Relaxed structures: Fm-3m K2SnCl6(110) on P212121 Rb2S5(001)

2 cells of K2SnCl6(110) on 3 of Rb2S5(001), with [1-10] along [010]; the film is strained by −0.4% and −2.4% in the plane and +1.1% along its normal. The learned potential PET-MAD placed the film on the substrate, for up to three pairs of terminations. DFT then relaxed up to 6 Å on each side of the interface, with the rest of the substrate held and the rest of the film rigid, and the same atoms of each slab alone.

The interface (72 Cl, 24 K, 36 Rb, 90 S and 12 Sn atoms), relaxed in r2SCAN+rVV10:
234
Lattice="0 6.8191 0 -19.6805 0 0 0 0 61.44" pbc="T T F"
S -13.545 2.663 6.917
S -6.985 2.663 6.917
S -0.424 2.663 6.917
S -16.735 1.645 7.491
S -10.175 1.645 7.491
S -3.614 1.645 7.491
Rb -16.844 5.051 7.473
Rb -10.284 5.051 7.473
Rb -3.723 5.051 7.473
S -14.756 1.186 7.714
S -8.196 1.186 7.714
S -1.636 1.186 7.714
S -13.542 4.337 8.188
S -6.982 4.337 8.188
S -0.421 4.337 8.188
S -19.02 3.999 9.893
S -12.459 3.999 9.893
S -5.899 3.999 9.893
Rb -18.901 0.574 10.056
Rb -12.341 0.574 10.056
Rb -5.781 0.574 10.056
Rb -15.618 2.841 10.575
Rb -9.058 2.841 10.575
Rb -2.498 2.841 10.575
S -15.776 6.255 10.778
S -9.216 6.255 10.778
S -2.655 6.255 10.778
S -16.85 5.952 12.499
S -10.29 5.952 12.499
S -3.73 5.952 12.499
S -13.396 1.705 13.045
S -6.836 1.705 13.045
S -0.276 1.705 13.045
S -17.993 2.273 12.952
S -11.433 2.273 12.952
S -4.873 2.273 12.952
Rb -13.621 5.131 13.174
Rb -7.061 5.131 13.174
Rb -0.501 5.131 13.174
S -16.764 0.791 13.745
S -10.204 0.791 13.745
S -3.644 0.791 13.745
S -16.037 4.201 15.653
S -9.476 4.201 15.653
S -2.916 4.201 15.653
Rb -19.18 1.721 16.224
Rb -12.62 1.721 16.224
Rb -6.059 1.721 16.224
S -19.404 5.114 16.354
S -12.844 5.114 16.354
S -6.284 5.114 16.354
S -14.808 5.682 16.447
S -8.248 5.682 16.447
S -1.687 5.682 16.447
S -15.951 2.542 16.899
S -9.391 2.542 16.899
S -2.83 2.542 16.899
S -17.005 2.857 18.624
S -10.445 2.857 18.624
S -3.885 2.857 18.624
Rb -17.183 6.267 18.818
Rb -10.623 6.267 18.818
Rb -4.063 6.267 18.818
Rb -13.903 3.961 19.327
Rb -7.343 3.961 19.327
Rb -0.783 3.961 19.327
S -13.725 0.553 19.521
S -7.165 0.553 19.521
S -0.605 0.553 19.521
S -19.231 0.868 21.245
S -12.671 0.868 21.245
S -6.11 0.868 21.245
S -18.088 4.546 21.698
S -11.528 4.546 21.698
S -4.967 4.546 21.698
S -16.124 5.114 21.791
S -9.564 5.114 21.791
S -3.004 5.114 21.791
Rb -15.9 1.688 21.92
Rb -9.339 1.688 21.92
Rb -2.779 1.688 21.92
S -19.317 6.028 22.491
S -12.757 6.028 22.491
S -6.196 6.028 22.491
S -13.484 2.618 24.399
S -6.924 2.618 24.399
S -0.364 2.618 24.399
Rb -16.901 5.098 24.97
Rb -10.341 5.098 24.97
Rb -3.781 5.098 24.97
S -16.677 1.705 25.1
S -10.116 1.705 25.1
S -3.556 1.705 25.1
S -14.713 1.137 25.193
S -8.153 1.137 25.193
S -1.593 1.137 25.193
S -13.57 4.277 25.645
S -7.01 4.277 25.645
S -0.45 4.277 25.645
S -19.082 3.969 27.383
S -12.499 3.954 27.363
S -5.947 3.965 27.37
Rb -12.334 0.522 27.62
Rb -18.933 0.553 27.712
Rb -5.837 0.557 27.664
Rb -15.627 2.871 28.084
Rb -9.03 2.904 28.102
Rb -2.48 2.875 28.114
S -15.805 6.257 28.437
S -2.669 6.276 28.454
S -9.19 6.282 28.589
S -11.605 2.532 30.162
S -16.838 5.999 30.188
S -3.77 6.242 30.186
S -5.074 2.571 30.267
S -10.167 6.339 30.397
S -17.98 2.353 30.531
S -13.486 1.85 30.558
S -0.27 1.854 30.72
S -6.999 2.059 30.756
Rb -13.552 5.243 30.874
Rb -0.56 5.271 31.068
Rb -6.999 5.417 31.087
S -3.743 1.277 31.161
S -10.169 1.447 31.192
S -16.765 0.901 31.376
Cl -2.45 3.502 33.308
Cl -12.346 0.057 33.538
Cl -12.31 3.363 33.531
Cl -2.096 0.174 33.644
Cl -9.755 5.13 35.096
Sn -2.337 5.089 35.108
Cl -4.795 5.255 35.101
K -4.654 1.681 35.247
Cl -19.565 4.923 35.156
Sn -12.21 5.114 35.173
K -9.947 1.708 35.301
Cl -14.662 5.106 35.343
K -19.667 1.673 35.411
K -14.481 1.707 35.389
Cl -2.447 3.298 36.787
Cl -7.303 0.004 36.926
Cl -17.118 3.378 36.943
Cl -7.245 3.397 36.925
Cl -17.19 6.809 36.947
Cl -12.132 3.431 36.964
Cl -2.285 6.642 37.015
Cl -12.136 6.793 36.968
Cl -19.567 1.722 38.73
Sn -17.127 1.692 38.69
Cl -14.687 1.674 38.679
Cl -9.698 1.714 38.707
Sn -7.266 1.697 38.678
Cl -4.832 1.671 38.683
K -19.601 5.09 38.731
K -14.602 5.098 38.721
K -9.752 5.116 38.714
K -4.776 5.096 38.701
Cl -17.111 3.4 40.419
Cl -7.271 3.4 40.419
Cl -17.106 6.808 40.417
Cl -7.266 6.808 40.417
Cl -12.186 3.4 40.478
Cl -2.346 3.4 40.478
Cl -12.19 6.81 40.481
Cl -2.349 6.81 40.481
K -19.555 1.695 42.214
K -14.662 1.698 42.214
K -9.715 1.695 42.214
K -4.822 1.698 42.214
Cl -19.594 5.103 42.215
Cl -14.622 5.11 42.214
Sn -12.188 5.105 42.215
Cl -9.754 5.103 42.215
Cl -4.782 5.11 42.214
Sn -2.348 5.105 42.215
Cl -12.186 3.399 43.947
Cl -2.346 3.399 43.947
Cl -12.191 6.81 43.949
Cl -2.351 6.81 43.949
Cl -17.11 3.401 44.011
Cl -7.27 3.401 44.011
Cl -17.106 6.809 44.009
Cl -7.266 6.809 44.009
Cl -19.542 1.7 45.744
Sn -17.108 1.696 45.745
Cl -14.674 1.693 45.745
Cl -9.702 1.7 45.744
Sn -7.268 1.696 45.745
Cl -4.833 1.693 45.745
K -19.582 5.108 45.744
K -14.635 5.104 45.744
K -9.742 5.108 45.744
K -4.795 5.104 45.744
Cl -17.111 3.4 47.479
Cl -12.186 3.4 47.539
Cl -7.271 3.4 47.479
Cl -2.346 3.4 47.539
Cl -17.106 6.808 47.478
Cl -12.19 6.81 47.541
Cl -7.266 6.808 47.478
Cl -2.349 6.81 47.541
K -19.522 1.697 49.276
K -14.699 1.697 49.279
K -9.681 1.697 49.276
K -4.859 1.697 49.279
Cl -19.588 5.11 49.252
Cl -14.627 5.101 49.251
Sn -12.187 5.103 49.266
Cl -9.747 5.11 49.252
Cl -4.787 5.101 49.251
Sn -2.347 5.103 49.266
Cl -17.105 0.03 51.043
Cl -7.264 0.03 51.043
Cl -17.107 3.364 51.047
Cl -12.188 3.412 51.02
Cl -7.267 3.364 51.047
Cl -2.347 3.412 51.02
Cl -12.194 6.795 51.022
Cl -2.354 6.795 51.022
K -19.363 5.108 52.563
K -14.856 5.109 52.569
K -9.523 5.108 52.563
K -5.016 5.109 52.569
Cl -19.552 1.694 52.771
Cl -14.658 1.697 52.785
Cl -9.712 1.694 52.771
Cl -4.818 1.697 52.785
Sn -17.108 1.694 52.875
Sn -7.268 1.694 52.875
Cl -17.116 3.457 54.496
Cl -7.275 3.457 54.496
Cl -17.114 6.746 54.49
Cl -7.274 6.746 54.49

The strained slab of Fm-3m K2SnCl6(110) alone (72 Cl, 24 K and 12 Sn atoms), relaxed in r2SCAN+rVV10:
108
Lattice="0 6.8191 0 -19.6805 0 0 0 0 34.56" pbc="T T F"
Cl -12.2 0.06 6.777
Cl -2.366 0.062 6.775
Cl -12.209 3.328 6.781
Cl -2.371 3.33 6.782
Sn -12.2 5.106 8.389
Sn -2.358 5.109 8.388
Cl -19.595 5.106 8.484
Cl -14.643 5.11 8.507
Cl -9.756 5.101 8.493
Cl -4.802 5.111 8.515
K -14.431 1.698 8.705
K -9.967 1.699 8.701
K -4.587 1.7 8.706
K -0.124 1.702 8.699
Cl -17.123 0.006 10.24
Cl -7.283 0.007 10.24
Cl -17.123 3.39 10.242
Cl -12.198 3.441 10.227
Cl -7.282 3.392 10.243
Cl -2.35 3.444 10.228
Cl -12.193 6.774 10.225
Cl -2.347 6.777 10.223
Cl -19.556 1.696 12.012
Sn -17.12 1.697 11.991
Cl -14.683 1.699 12.005
Cl -9.716 1.696 12.011
Sn -7.279 1.697 11.99
Cl -4.841 1.698 12.005
K -19.629 5.109 11.967
K -14.604 5.108 11.973
K -9.79 5.107 11.968
K -4.765 5.108 11.973
Cl -17.12 3.402 13.722
Cl -7.279 3.402 13.722
Cl -17.114 6.81 13.72
Cl -7.274 6.81 13.72
Cl -12.194 3.402 13.782
Cl -2.354 3.402 13.782
Cl -12.198 6.812 13.784
Cl -2.358 6.812 13.784
K -19.563 1.697 15.517
K -14.67 1.7 15.517
K -9.723 1.697 15.517
K -4.83 1.7 15.517
Cl -19.602 5.105 15.518
Cl -14.63 5.112 15.517
Sn -12.197 5.107 15.518
Cl -9.762 5.105 15.518
Cl -4.79 5.112 15.517
Sn -2.356 5.107 15.518
Cl -17.118 3.403 17.314
Cl -12.194 3.401 17.251
Cl -7.278 3.403 17.314
Cl -2.354 3.401 17.251
Cl -17.115 6.811 17.312
Cl -12.2 6.812 17.252
Cl -7.274 6.811 17.312
Cl -2.359 6.812 17.252
Cl -19.551 1.702 19.047
Sn -17.117 1.697 19.048
Cl -14.682 1.695 19.048
Cl -9.71 1.702 19.047
Sn -7.277 1.697 19.048
Cl -4.842 1.695 19.048
K -19.59 5.11 19.047
K -14.643 5.106 19.048
K -9.75 5.11 19.047
K -4.803 5.106 19.048
Cl -17.12 3.402 20.782
Cl -12.194 3.402 20.842
Cl -7.279 3.402 20.782
Cl -2.354 3.402 20.842
Cl -17.114 6.81 20.781
Cl -12.198 6.812 20.844
Cl -7.274 6.81 20.781
Cl -2.358 6.812 20.844
K -19.53 1.699 22.579
K -14.707 1.699 22.582
K -9.69 1.699 22.579
K -4.867 1.699 22.582
Cl -19.596 5.111 22.556
Cl -14.635 5.103 22.554
Sn -12.195 5.105 22.569
Cl -9.756 5.111 22.556
Cl -4.795 5.103 22.554
Sn -2.355 5.105 22.569
Cl -17.113 0.032 24.346
Cl -7.273 0.032 24.346
Cl -12.196 3.413 24.323
Cl -2.356 3.413 24.323
Cl -12.202 6.796 24.325
Cl -2.362 6.796 24.325
Cl -17.116 3.366 24.35
Cl -7.275 3.366 24.35
K -19.372 5.11 25.866
K -14.864 5.111 25.872
K -9.531 5.11 25.866
K -5.024 5.111 25.872
Cl -19.56 1.696 26.074
Cl -14.666 1.698 26.088
Cl -9.72 1.696 26.074
Cl -4.826 1.698 26.088
Sn -17.116 1.696 26.178
Sn -7.276 1.696 26.178
Cl -17.124 3.459 27.799
Cl -7.283 3.459 27.799
Cl -17.122 6.747 27.794
Cl -7.282 6.747 27.794
